Relaxed structures: amorphous Zn60Sn31In9 oxide

A learned potential made each cell by melting and quenching, and DFT then relaxed it at 0 K.

A cell of the glass, with its volume free (In4O57Sn13Zn25), relaxed in r2SCAN+rVV10:
99
Lattice="10.6415 0 0 0 10.6415 0 0 0 10.6415" pbc="T T T"
O 7.129 1.707 0.024
In 9.55 8.129 0.141
Sn 0.69 0.305 0.16
O 6.641 4.678 0.569
Sn 2.627 3.572 0.662
In 5.577 2.808 0.833
O 1.242 5.113 0.783
Sn 7.592 10.621 0.847
O 8.044 6.904 0.929
O 5.829 9.665 0.896
O 3.796 1.84 1.189
O 9.582 10.124 1.191
O 2.989 8.052 1.426
O 4.054 4.772 1.529
Zn 6.28 7.839 1.571
Zn 10.373 3.893 1.782
Zn 1.714 6.71 1.784
O 0.049 7.752 1.944
O 1.521 0.047 1.952
O 1.743 3.028 2.445
Zn 7.289 4.739 2.431
O 9.846 2.163 2.488
O 6.484 2.891 2.748
Zn 9.221 6.844 2.763
O 7.498 0.184 2.862
Sn 2.894 1.314 2.855
Zn 0.11 9.567 2.861
O 9.141 4.964 2.961
Zn 4.337 5.901 3.014
Zn 3.465 8.783 3.081
Zn 8.169 1.953 3.247
O 5.208 7.669 3.243
O 4.081 10.51 3.48
O 2.392 6.021 3.618
O 8.088 7.928 3.795
O 6.034 5.272 3.927
Zn 5.933 10.573 3.896
Zn 2.263 4.115 4.01
Zn 0.193 2.081 4.075
O 3.85 2.958 4.143
O 1.78 8.65 4.213
O 1.823 1.181 4.606
O 10.248 10.273 4.614
Sn 5.859 3.257 4.666
Sn 6.505 7.238 4.794
O 7.982 3.137 4.965
O 0.559 3.829 4.952
Zn 9.368 4.788 4.962
Zn 8.623 9.343 5.12
O 5.657 1.324 5.327
Sn 1.539 6.874 5.264
O 6.514 9.279 5.399
Zn 3.61 1.734 5.738
O 10.322 6.452 5.677
Sn 1.489 10.115 5.659
O 7.785 5.96 5.98
O 5.231 6.812 6.27
O 5.378 3.817 6.527
O 2.593 5.671 6.491
O 3.328 10.574 6.537
Zn 8.48 2.385 6.614
O 2.066 8.252 6.727
Zn 1.258 3.9 6.781
In 5.536 10.383 6.909
O 8.91 8.795 7.004
O 2.685 2.546 7.244
O 10.028 3.163 7.339
Sn 6.387 5.327 7.326
Zn 9.179 6.92 7.291
O 0.559 10.591 7.362
O 7.843 0.828 7.493
Sn 3.677 7.118 7.581
Zn 3.825 3.838 8.014
Sn 9.334 10.289 8.233
O 4.824 8.751 8.298
Zn 3.19 1.015 8.409
O 5.145 1.09 8.416
O 7.393 3.96 8.525
O 4.67 5.583 8.476
Zn 1.621 9.09 8.462
O 7.364 6.614 8.588
O 1.359 4.357 8.744
Zn 6.755 2.053 8.757
Sn 10.535 3.047 9.228
O 2.501 7.398 9.244
Zn 6.508 8.235 9.244
O 9.833 6.51 9.303
O 9.853 1.141 9.567
Zn 1.111 6.048 9.582
O 0.089 9.306 9.593
O 7.986 9.454 9.72
O 2.514 10.393 9.752
O 4.138 3.529 9.929
Sn 8.134 5.346 10.015
O 1.312 2.238 10.454
Zn 4.85 5.499 10.487
In 3.942 8.916 10.468
O 9.445 3.961 10.625
O 5.355 7.317 10.588

A cell of the glass, with its volume free (In4O58Sn13Zn26), relaxed in r2SCAN+rVV10:
101
Lattice="10.7883 0 0 0 10.7883 0 0 0 10.7883" pbc="T T T"
Sn 0.435 1.967 0.023
O 9.511 2.982 0.337
Sn 2.726 6.782 0.258
O 8.788 7.173 0.346
Zn 2.814 10.298 0.348
Zn 10.697 7.671 0.434
Zn 9.38 5.14 0.513
O 0.87 6.026 0.758
Sn 5.183 8.675 0.968
Zn 5.652 5.347 1.118
O 1.872 2.745 1.204
Zn 6.809 0.418 1.328
O 3.455 5.372 1.474
O 3.2 8.332 1.551
O 6.179 7.153 1.836
Zn 7.976 8.052 1.817
Zn 9.995 10.396 1.798
Zn 1.594 4.584 1.88
O 0.014 8.632 2.146
O 10.569 1.394 2.207
O 8.14 9.996 2.216
O 2.434 0.052 2.28
Zn 9.054 2.711 2.257
O 8.739 4.607 2.272
O 5.567 10.032 2.441
O 5.481 4.303 2.748
Zn 1.856 9.027 2.743
O 7.409 1.683 2.773
Sn 1.627 1.808 3.052
Zn 3.968 5.376 3.426
O 1.029 3.713 3.546
Zn 4.125 10.773 3.453
O 8.342 7.433 3.58
Sn 5.944 2.778 3.847
O 4.452 7.182 3.947
O 3.56 1.924 3.951
Zn 6.297 7.597 3.989
Sn 7.739 10.721 4.139
In 8.4 5.245 4.199
Sn 10.14 8.052 4.258
O 10.362 6.048 4.44
O 9.633 9.974 4.443
O 1.363 8.484 4.55
O 5.891 0.917 4.718
O 1.02 0.992 4.794
O 2.487 5.68 4.8
O 7.506 3.442 4.872
O 3.651 9.608 5.072
O 6.803 9.233 5.288
O 4.858 3.767 5.364
Sn 0.767 4.72 5.352
O 6.955 6.234 5.375
Sn 3.119 7.518 5.358
Zn 10.352 1.832 5.685
O 8.536 0.952 5.802
Sn 3.462 2.553 5.98
O 9.898 3.658 6.039
In 1.741 10.235 6
Zn 5.555 5.35 6.34
O 9.655 8.095 6.345
In 5.202 10.38 6.283
O 1.703 3.242 6.361
Zn 7.685 7.719 6.386
Zn 9.371 10.086 6.655
In 7.437 2.505 6.773
O 4.37 6.82 6.85
O 3.215 0.785 6.89
O 2.144 8.281 7.081
O 0.661 5.537 7.26
O 0.282 10.709 7.431
O 5.996 1.063 7.63
O 6.434 4.175 7.641
Zn 0.266 7.358 7.586
O 3.606 3.21 8.102
Zn 10.096 3.941 8.091
O 4.957 9.33 8.083
O 7.279 7.206 8.21
Zn 2.022 4.507 8.294
O 8.718 2.414 8.409
O 8.088 9.971 8.352
Zn 2.31 1.712 8.456
Sn 3.66 7.801 8.488
Zn 7.378 5.396 8.802
Zn 5.098 3.723 9.041
O 0.85 3.018 9.083
O 2.788 6.029 9.17
Zn 0.705 9.915 9.215
Sn 6.083 10.604 9.236
Zn 8.9 0.734 9.277
O 10.383 8.223 9.266
O 9.146 5.067 9.38
Sn 8.354 8.247 9.462
O 2.248 8.628 9.882
O 1.839 0.665 9.969
Zn 7.839 3.09 10.104
O 4.651 7.351 10.282
O 7.091 1.191 10.376
O 6.304 4.364 10.357
O 10.17 0.125 10.57
O 6.909 9.168 10.568
O 4.68 10.431 10.7

A cell of the glass, with its volume free (In4O57Sn13Zn25), relaxed in r2SCAN+rVV10:
99
Lattice="10.6664 0 0 0 10.6664 0 0 0 10.6664" pbc="T T T"
O 2.244 2.397 0.021
Zn 1.789 8.756 0.02
Zn 1.57 5.834 0.123
O 10.03 2.303 0.222
O 10.377 5.548 0.198
Sn 3.61 3.634 0.703
O 6.161 9.13 0.738
Zn 9.722 9.204 0.696
Zn 7.946 2.002 0.825
Zn 9.501 4.088 0.945
Sn 0.914 1.143 1.008
O 8.508 7.575 0.985
O 3.416 8.07 0.962
O 7.581 3.898 1.171
O 5.762 6.186 1.166
O 0.503 8.039 1.335
Sn 4.312 9.851 1.445
O 9.91 0.115 1.741
O 2.453 4.993 1.793
Sn 6.805 7.722 2.041
O 4.869 3.245 2.135
Zn 9.901 6.576 2.051
O 2.224 10.414 2.187
O 7.47 1.163 2.403
Zn 3.479 6.674 2.544
Zn 6.112 4.895 2.643
O 1.456 2.206 2.686
O 10.09 4.701 2.808
O 4.916 0.32 2.974
Zn 1.245 4.076 3.082
O 5.011 8.372 3.119
Zn 0.854 8.805 3.056
Sn 5.884 1.983 3.345
O 7.491 6.363 3.415
O 7.8 9.086 3.488
Sn 8.925 0.315 3.559
O 4.542 5.614 3.837
O 2.18 7.516 3.803
O 10.097 7.494 3.85
Sn 1.705 0.751 4.047
O 6.782 3.626 4.018
Zn 6.015 9.801 4.124
O 9.722 2.075 4.25
O 0.086 10.234 4.239
In 8.791 3.986 4.266
Zn 3.537 8.597 4.626
Zn 3.735 4.163 4.803
O 7.332 0.729 4.882
O 4.597 2.387 4.918
O 1.787 4.548 4.932
Sn 8.368 7.511 4.883
In 0.831 6.437 5.023
O 3.085 10.392 5.001
Zn 5.237 6.293 5.471
O 9.525 5.664 5.617
O 1.573 1.798 5.783
O 5.591 9.831 5.998
Zn 10.23 1.827 6.109
O 6.842 7.002 6.096
Zn 6.291 3.067 6.181
O 8.665 9.064 6.2
O 8.155 3.457 6.26
In 3.76 1.199 6.411
O 3.829 7.656 6.369
O 5.037 4.551 6.501
O 0.776 7.779 6.682
Zn 1.698 3.574 6.822
Sn 7.374 10.618 6.768
O 9.158 0.766 7.363
O 6.026 1.425 7.437
Sn 9.073 4.76 7.435
O 2.528 5.296 7.508
O 10.554 3.354 7.579
Zn 9.881 8.587 7.644
Sn 4.712 9.062 7.61
Sn 2.278 7.211 7.835
O 3.237 2.702 7.874
O 3.397 10.492 7.897
Zn 6.992 7.082 8.019
O 8.892 6.618 8.166
Sn 4.248 4.459 8.34
O 6.613 9.129 8.31
In 9.23 2.064 8.959
O 8.217 3.915 9.048
O 5.798 5.87 8.974
O 3.794 7.947 8.976
Zn 2.844 0.948 9.403
Zn 5.715 1.471 9.434
O 1.145 7.326 9.458
O 9.259 9.017 9.458
O 7.573 0.984 9.898
O 5.133 3.327 9.89
Zn 9.649 7.035 9.917
Zn 7.445 9.674 10.037
O 3.346 5.221 10.074
O 1.286 10.561 10.149
Zn 6.769 4.647 10.251
Zn 4.616 6.882 10.417
O 4.413 0.467 10.556

A cell of the glass, with its volume free (In4O57Sn13Zn25), relaxed in r2SCAN+rVV10:
99
Lattice="10.7351 0 0 0 10.7351 0 0 0 10.7351" pbc="T T T"
Sn 0.343 1.102 0.119
Sn 9.455 6.891 0.144
Zn 5.704 9.364 0.114
In 4.269 1.671 0.19
Zn 8.395 10.417 0.741
O 5.591 5.677 0.908
O 2.238 1.515 0.977
O 10.734 2.841 1.121
O 2.409 4.898 1.074
O 8.291 8.344 1.077
O 10.323 10.279 1.058
Zn 2.173 6.812 1.164
O 8.679 5.401 1.388
Sn 6.635 4.108 1.515
O 5.376 2.545 1.632
O 0.248 7.15 1.673
O 5.619 8.665 1.926
O 2.185 9.682 1.96
O 8.144 2.822 2.062
O 7.659 0.013 2.508
Zn 5.231 6.433 2.614
O 4.336 0.328 2.656
Zn 2.154 4.119 2.729
In 0.25 9.125 2.694
Zn 6.246 1.214 2.793
Zn 10.049 5.795 2.784
O 3.344 7.063 2.812
Sn 3.907 9.073 2.834
Sn 2.452 1.061 2.947
Sn 9.877 2.595 2.976
Sn 7.489 8.839 3.036
O 0.355 1.009 3.293
O 0.361 4.196 3.389
O 6.079 4.636 3.43
O 3.129 2.863 3.709
O 9.316 8.768 3.837
O 6.601 7.203 3.887
Zn 4.948 3.356 4.386
Zn 7.512 5.554 4.495
O 9.395 5.89 4.588
O 1.253 8.385 4.556
O 6.359 2.004 4.658
O 2.315 0.533 4.847
Zn 2.652 6.826 4.762
O 3.982 8.943 4.786
O 9.517 2.577 4.937
O 6.64 9.587 4.859
Zn 10.196 7.638 5.133
Zn 0.256 1.1 5.37
Zn 10.733 4.466 5.37
O 4.445 6.416 5.559
Zn 6.326 0.46 5.724
Sn 5.643 8.033 5.67
Zn 7.785 2.81 5.833
O 1.426 5.768 5.811
Zn 2.958 2.115 5.922
In 2.403 9.538 6.104
O 7.274 4.63 6.243
O 4.283 3.462 6.329
O 1.07 2.518 6.529
Zn 5.462 5.125 6.536
O 7.12 7.354 6.827
O 0.452 10.427 6.828
O 10.089 7.633 7.05
O 3.19 0.521 7.26
O 10.087 4.879 7.338
O 4.562 8.774 7.313
Zn 8.395 5.904 7.352
O 8.592 2.104 7.503
O 6.246 0.55 7.602
Zn 10.279 2.987 7.711
Sn 0.806 6.306 7.671
O 2.09 7.974 7.702
Zn 1.581 1.144 8.035
Zn 3.725 4.048 8.078
Sn 10.575 9.194 8.292
Zn 4.63 10.534 8.271
O 4.911 5.651 8.419
Zn 7.353 8.24 8.53
O 8.666 9.727 8.638
O 2.211 5.297 8.691
Sn 3.922 7.407 8.701
Sn 7.797 0.845 8.81
O 0.738 2.469 9.297
O 8.156 6.526 9.318
O 1.064 10.461 9.48
O 0.087 7.662 9.564
O 5.732 7.939 9.582
O 3.378 3.053 9.665
Zn 6.347 5.842 9.866
O 9.154 1.488 10.183
Sn 1.633 4.07 10.212
O 10.559 5.037 10.159
O 4.107 10.49 10.163
O 7.095 3.849 10.251
O 6.781 0.218 10.427
O 3.033 7.776 10.467
Zn 2.411 9.578 10.621
In 9.087 3.636 10.699

A cell of the glass, with its volume free (In4O58Sn13Zn26), relaxed in r2SCAN+rVV10:
101
Lattice="10.6894 0 0 0 10.6894 0 0 0 10.6894" pbc="T T T"
Sn 0.427 0.073 0.33
O 4.361 1.984 0.554
Zn 2.489 2.67 0.612
Sn 6.629 8.611 0.632
O 3.228 7.747 0.805
Zn 10.662 4.956 0.867
Zn 3.607 0.206 1.016
O 0.082 8.696 1.014
Zn 7.755 5.422 1.131
O 7.201 1.592 1.186
Sn 4.471 6.257 1.357
Zn 5.749 3.044 1.475
O 9.197 3.735 1.46
O 1.68 1.021 1.558
O 8.125 9.365 1.646
O 1.205 3.522 1.806
Zn 1.635 7.56 1.793
O 9.854 0.757 1.857
O 6.087 5.308 2.315
O 0.358 6.159 2.465
O 5.66 7.887 2.488
Sn 7.999 0.474 2.678
Sn 10.429 2.473 2.837
O 8.35 6.774 2.761
O 3.336 5.767 2.882
O 3.771 10.667 2.911
In 9.861 8.478 3.041
Zn 1.867 0.006 3.226
Zn 1.727 4.77 3.201
O 1.32 8.847 3.293
O 5.478 2.981 3.452
Zn 4.867 9.233 3.589
O 6.384 10.621 3.727
O 8.589 2.081 3.805
Zn 4.864 1.24 3.916
Sn 9.6 5.597 3.897
Sn 6.597 6.573 3.916
Zn 4.331 4.442 4.057
O 10.638 3.986 4.223
O 9.105 10.064 4.222
O 0.796 1.287 4.258
Zn 7.151 3.166 4.473
O 2.622 3.815 4.74
O 7.822 5.027 4.733
O 10.142 7.216 4.816
Zn 2.124 8.365 4.963
O 5.126 5.862 5.135
O 4.004 9.007 5.278
Zn 7.465 9.732 5.303
O 6.973 7.842 5.419
Zn 2.175 2.089 5.458
O 3.983 1.347 5.666
In 10.439 0.236 5.818
O 2.43 6.771 6.061
Zn 1.886 4.881 6.152
O 0.762 9.186 6.181
O 6.551 3.218 6.432
O 6.469 0.133 6.541
Zn 9.948 7.841 6.593
Zn 7.504 4.84 6.844
Sn 4.566 10.308 6.756
Sn 4.311 6.538 6.886
Zn 4.642 2.815 6.991
O 1.291 1.417 7.092
O 8.559 9.196 7.083
O 9.339 1.363 7.187
Zn 7.387 1.705 7.231
O 3.704 4.513 7.367
O 8.628 6.305 7.392
O 0.642 4.39 7.476
Sn 7.202 7.753 7.603
Zn 1.725 8.167 7.635
O 5.293 8.424 7.676
O 6.069 5.936 7.854
O 2.998 9.686 7.869
O 4.517 1.228 8.24
Sn 0.081 2.592 8.265
O 0.081 7.457 8.396
Zn 2.572 0.895 8.636
O 3.187 6.918 8.593
Zn 8.595 10.52 8.565
Zn 10.07 5.492 8.67
O 9.096 3.703 8.846
O 7.404 1.294 9.208
In 2.534 4.841 9.154
O 1.958 2.722 9.383
O 10.163 9.903 9.484
Zn 5.757 5.142 9.578
O 7.765 8.556 9.554
In 3.707 8.667 9.648
Zn 5.574 1.115 9.908
Sn 9.775 8.007 10.048
O 10.237 1.735 10.093
O 0.89 5.558 10.074
O 2.324 10.303 10.242
Sn 8.393 2.634 10.495
O 4.089 4.822 10.637
O 9.05 6.268 10.641
O 6.838 3.979 10.67
O 5.85 6.913 10.656
O 5.213 9.866 10.652

A cell of the glass, with its volume free (In4O57Sn13Zn25), relaxed in r2SCAN+rVV10:
99
Lattice="10.7411 0 0 0 10.7411 0 0 0 10.7411" pbc="T T T"
O 5.1 10.696 0.256
O 6.738 4.63 0.405
Zn 1.569 4.527 0.588
Zn 0.971 9.767 0.589
O 0.382 7.907 0.74
In 8.274 3.215 0.823
O 4.739 7.078 0.766
O 7.75 7.272 0.827
Sn 4.756 5.122 0.861
Zn 2.609 7.426 1.048
O 4.265 3.154 1.155
O 2.152 0.658 1.259
O 7.019 1.601 1.361
O 9.025 9.67 1.505
O 2.749 5.56 1.772
Sn 3.932 10.062 1.781
Zn 9.494 7.85 1.915
Zn 6.212 7.51 2.035
O 0.777 3.628 2.145
Zn 7.535 10.582 2.233
Zn 5.499 2.214 2.441
O 2.508 8.839 2.528
O 5.796 9.412 2.501
In 2.347 2.246 2.646
O 8.737 3.394 2.828
O 5.109 5.667 3.122
O 4.079 0.863 3.164
O 10.096 6.522 3.187
Sn 10.224 4.593 3.334
Sn 3.193 5.592 3.714
O 7.175 7.285 3.811
O 7.673 0.523 4.041
O 6.097 3.099 4.042
O 3.197 3.669 4.005
Zn 1.223 8.564 4.078
O 10.083 9.144 4.339
O 1.796 1.466 4.516
Zn 6.254 9.017 4.461
Sn 7.914 2.496 4.632
Zn 8.939 7.575 4.551
O 2.359 6.977 4.748
In 6.426 5.577 4.83
O 9.852 1.682 4.945
Sn 3.28 0.156 5.039
O 0.217 4.401 5.157
O 8.254 4.49 5.189
O 4.526 9.377 5.153
Zn 4.516 3.122 5.327
Sn 9.053 10.552 5.393
O 1.896 9.557 5.618
O 7.611 9.2 5.918
Sn 0.724 2.54 5.955
Zn 3.529 7.953 6.118
O 4.345 1.394 6.235
O 5.528 7.01 6.246
O 9.221 6.885 6.308
O 5.504 4.351 6.424
O 7.609 1.692 6.494
O 2.347 3.639 6.768
Sn 9.49 5.009 6.778
Zn 6.04 0.865 7.199
O 1.433 1.197 7.237
O 9.814 10.22 7.243
O 9.98 3.107 7.321
Zn 6.495 8.385 7.335
Zn 9.486 8.309 7.534
Zn 3.091 2.131 7.638
O 3.246 6.401 7.599
In 1.162 9.969 7.627
Sn 5.096 5.68 7.833
O 3.139 9.204 7.898
Zn 7.81 2.833 8.143
O 5.714 9.958 8.096
O 7.949 4.811 8.232
Zn 2.056 4.89 8.215
O 0.116 5.401 8.264
O 0.662 8.085 8.417
O 6.177 2.052 8.92
O 6.252 6.957 8.867
Zn 2.58 7.64 8.952
Zn 9.564 0.502 9.171
O 3.482 1.277 9.277
Zn 10.403 3.614 9.257
O 8.935 7.526 9.257
Sn 4.191 10.116 9.317
O 4.435 4.647 9.528
O 7.955 10.347 9.459
O 0.596 0.032 9.692
O 9.022 2.352 9.837
O 1.503 3.356 9.833
Sn 10.735 6.767 9.828
Zn 4.697 2.719 9.94
Sn 7.713 5.998 9.943
O 1.909 6.142 10.126
Zn 1.733 1.503 10.222
Zn 6.778 0.798 10.306
Zn 8.185 8.941 10.62
O 2.984 9.093 10.635
O 9.562 5.143 10.694
